Relaxed crystal structures

Ir3Ga3Ge4 (Im-3m), relaxed in r2SCAN:
{"group": "Im-3m", "cell": {"a": 8.718}, "sites": [["Ir", "12e", 0.3386, 0, 0], ["Ga", "12d", 0.25, 0, 0.5], ["Ge", "16f", 0.1638, 0.1638, 0.1638]]}

Rh3Ga3Ge4 (Im-3m), relaxed in r2SCAN:
{"group": "Im-3m", "cell": {"a": 8.68}, "sites": [["Rh", "12e", 0.3399, 0, 0], ["Ga", "12d", 0.25, 0, 0.5], ["Ge", "16f", 0.1638, 0.1638, 0.1638]]}

LiRh3Ge6 (P-3m1), relaxed in r2SCAN:
{"group": "P-3m1", "cell": {"a": 4.214, "c": 10.313}, "sites": [["Li", "1a", 0, 0, 0], ["Rh", "1b", 0, 0, 0.5], ["Rh", "2d", "1/3", "2/3", 0.1639], ["Ge", "2c", 0, 0, 0.2588], ["Ge", "2d", "1/3", "2/3", 0.9043], ["Ge", "2d", "1/3", "2/3", 0.417]]}

Mg3Pt3Ge4 (Im-3m), relaxed in r2SCAN:
{"group": "Im-3m", "cell": {"a": 8.94}, "sites": [["Pt", "12e", 0.3314, 0, 0], ["Mg", "12d", 0.25, 0, 0.5], ["Ge", "16f", 0.1669, 0.1669, 0.1669]]}

OsIr2Al2Ge5 (I4/mmm), relaxed in r2SCAN:
{"group": "I4/mmm", "cell": {"a": 8.806, "c": 8.547}, "sites": [["Ir", "8i", 0.3406, 0, 0], ["Os", "4e", 0, 0, 0.3447], ["Ge", "4d", 0, 0.5, 0.25], ["Al", "8j", 0.2465, 0.5, 0], ["Ge", "16m", 0.1618, 0.1618, 0.1667]]}

Mg13Ag12Al4Ge16 (I-43m), relaxed in PBEsol:
{"group": "I-43m", "cell": {"a": 12.269}, "sites": [["Mg", "2a", 0, 0, 0], ["Mg", "24g", 0.2534, 0.2534, -0.0006], ["Ag", "12e", 0.2466, 0, 0], ["Ag", "12d", 0.25, 0.5, 0], ["Al", "8c", 0.2537, 0.2537, 0.2537], ["Ge", "8c", 0.1291, 0.1291, 0.1291], ["Ge", "24g", 0.3822, 0.3822, 0.1201]]}

Li12MgZn12Ga4Ge16 (I-43m), relaxed in r2SCAN:
{"group": "I-43m", "cell": {"a": 11.79}, "sites": [["Mg", "2a", 0, 0, 0], ["Li", "24g", 0.2528, 0.2528, -0.0015], ["Zn", "12e", 0.2521, 0, 0], ["Zn", "12d", 0.25, 0.5, 0], ["Ga", "8c", 0.254, 0.254, 0.254], ["Ge", "8c", 0.1289, 0.1289, 0.1289], ["Ge", "24g", 0.381, 0.381, 0.1196]]}

Li12MgZn12In4Ge16 (I-43m), relaxed in r2SCAN:
{"group": "I-43m", "cell": {"a": 11.934}, "sites": [["Mg", "2a", 0, 0, 0], ["Li", "24g", 0.2538, 0.2538, 0.0007], ["Zn", "12e", 0.2487, 0, 0], ["Zn", "12d", 0.25, 0.5, 0], ["In", "8c", 0.2565, 0.2565, 0.2565], ["Ge", "8c", 0.1258, 0.1258, 0.1258], ["Ge", "24g", 0.3893, 0.3893, 0.1127]]}

Li12MgZn12In4Ge16 (I-43m), relaxed in PBEsol:
{"group": "I-43m", "cell": {"a": 11.842}, "sites": [["Mg", "2a", 0, 0, 0], ["Li", "24g", 0.2545, 0.2545, 0.0015], ["Zn", "12e", 0.245, 0, 0], ["Zn", "12d", 0.25, 0.5, 0], ["In", "8c", 0.2589, 0.2589, 0.2589], ["Ge", "8c", 0.1271, 0.1271, 0.1271], ["Ge", "24g", 0.3932, 0.3932, 0.1102]]}

Na12MgZn12In4Ge16 (I-43m), relaxed in r2SCAN:
{"group": "I-43m", "cell": {"a": 12.452}, "sites": [["Mg", "2a", 0, 0, 0], ["Na", "24g", 0.2537, 0.2537, -0.013], ["Zn", "12e", 0.245, 0, 0], ["Zn", "12d", 0.25, 0.5, 0], ["In", "8c", 0.2433, 0.2433, 0.2433], ["Ge", "8c", 0.1209, 0.1209, 0.1209], ["Ge", "24g", 0.4109, 0.4109, 0.088]]}
